Relaxed structures: F-43m AlP(110) on P2/c Lu2WO6(001)

2 cells of AlP(110) on 1 of Lu2WO6(001), with [001] along [010]; the film is strained by −3.5% and −4.7% in the plane and +2.9% along its normal. The learned potential PET-MAD placed the film on the substrate, for up to three pairs of terminations. DFT then relaxed up to 6 Å on each side of the interface, with the rest of the substrate held and the rest of the film rigid, and the same atoms of each slab alone.

The interface (20 Al, 16 Lu, 48 O, 20 P and 8 W atoms), relaxed in r2SCAN+rVV10:
112
Lattice="5.2086 0 0 0 7.4543 0 0 0 56" pbc="T T F"
O 2.037 0.87 7.346
O 0.066 6.546 8.509
W 1.328 0.436 8.836
Lu 1.212 4.472 8.833
O 0.496 2.238 8.908
O 2.45 6.17 8.926
O 2.64 0.897 10.229
O 5.128 4.483 10.391
Lu 3.919 6.3 10.429
Lu 4.263 2.369 10.635
O 2.451 4.023 10.599
O 0.094 0.431 10.801
O 0.687 2.741 12.107
W 1.252 4.483 12.066
O 2.458 6.103 12.093
Lu 1.588 0.678 12.332
O 5.108 5.643 12.52
O 3.339 2.046 12.709
O 1.823 4.286 13.803
O 0.165 0.738 13.988
Lu 3.568 5.606 14.092
O 2.797 0.177 14.362
W 3.932 1.838 14.459
O 4.481 3.596 14.459
O 2.504 2.248 15.715
O 5.023 5.966 15.67
Lu 1.242 0.15 15.93
Lu 0.957 3.877 15.93
O 2.504 5.506 16.145
O 5.023 1.788 16.19
O 4.481 4.158 17.401
W 3.932 5.916 17.401
O 2.797 0.123 17.498
Lu 3.568 2.148 17.768
O 0.165 7.016 17.872
O 1.823 3.468 18.057
O 3.386 5.717 19.169
O 5.043 2.169 19.354
Lu 1.641 7.037 19.457
O 2.411 1.608 19.727
W 1.277 3.269 19.824
O 0.727 5.027 19.824
O 0.185 7.397 21.035
O 2.705 3.679 21.08
Lu 3.966 1.581 21.295
Lu 4.252 5.308 21.295
O 2.705 6.937 21.511
O 0.185 3.219 21.555
O 0.727 5.589 22.766
W 1.277 7.347 22.766
O 2.411 1.554 22.863
Lu 1.641 3.579 23.133
O 5.043 0.992 23.237
O 3.386 4.899 23.422
O 1.9 7.16 24.509
O 0.068 3.469 24.715
Lu 3.615 1.101 24.862
O 4.484 6.457 25.102
O 2.699 3.096 25.151
W 3.939 4.69 25.179
O 5.101 1.174 26.447
O 2.619 5.158 26.541
Lu 1.014 6.71 26.468
Lu 1.149 2.955 26.826
O 5.141 4.745 26.804
O 2.514 0.997 26.909
W 3.933 0.917 28.213
O 4.423 2.711 28.151
O 4.929 6.868 28.171
Lu 3.698 4.795 28.446
O 2.002 3.47 28.776
O 2.616 7.206 29.13
Al 1.236 3.262 30.367
P 5.111 1.324 30.499
Al 1.457 7.037 30.507
P 0.025 5.189 30.617
P 2.566 3.228 32.392
Al 3.96 5.099 32.547
Al 3.956 1.38 32.55
P 2.598 6.977 32.55
P 5.208 1.406 34.521
Al 1.393 3.252 34.463
P 5.195 5.091 34.531
Al 1.332 6.974 34.519
Al 3.95 1.383 36.506
P 2.591 3.247 36.505
Al 3.95 5.11 36.506
P 2.591 6.974 36.505
P 5.195 1.383 38.493
Al 1.346 3.247 38.494
P 5.195 5.111 38.493
Al 1.346 6.974 38.494
Al 3.95 1.383 40.482
P 2.591 3.247 40.481
Al 3.95 5.11 40.482
P 2.591 6.974 40.481
P 5.195 1.383 42.469
Al 1.346 3.247 42.469
P 5.195 5.111 42.469
Al 1.346 6.974 42.469
Al 3.927 1.385 44.422
Al 3.927 5.112 44.422
P 2.561 3.248 44.478
P 2.561 6.975 44.478
P 5.195 1.383 46.399
P 5.195 5.11 46.399
Al 1.354 3.247 46.534
Al 1.354 6.974 46.534
Al 3.536 1.385 48.006
Al 3.536 5.112 48.006
P 2.408 3.247 48.652
P 2.408 6.974 48.652

The strained slab of F-43m AlP(110) alone (20 Al and 20 P atoms), relaxed in r2SCAN+rVV10:
40
Lattice="5.2086 0 0 0 7.4543 0 0 0 32" pbc="T T F"
P 5.048 1.406 6.803
P 5.048 5.133 6.803
Al 0.987 3.27 7.44
Al 0.987 6.997 7.44
Al 4.006 1.406 8.926
Al 4.006 5.133 8.926
P 2.629 3.269 9.063
P 2.629 6.997 9.063
P 5.199 1.406 10.991
Al 1.367 3.269 11.049
P 5.199 5.133 10.991
Al 1.367 6.996 11.049
Al 3.987 1.405 13.016
P 2.628 3.268 13.015
Al 3.987 5.132 13.016
P 2.628 6.996 13.015
P 0.024 1.405 15.003
Al 1.383 3.268 15.004
P 0.024 5.132 15.003
Al 1.383 6.995 15.004
Al 3.987 1.405 16.991
P 2.628 3.268 16.991
Al 3.987 5.132 16.991
P 2.628 6.996 16.991
P 0.024 1.405 18.979
Al 1.383 3.268 18.979
P 0.024 5.132 18.979
Al 1.383 6.995 18.979
Al 3.964 1.406 20.932
Al 3.964 5.134 20.932
P 2.598 3.27 20.988
P 2.598 6.997 20.988
P 0.023 1.405 22.909
P 0.023 5.132 22.909
Al 1.391 3.268 23.044
Al 1.391 6.995 23.044
Al 3.574 1.407 24.516
Al 3.574 5.134 24.516
P 2.445 3.269 25.162
P 2.445 6.996 25.162
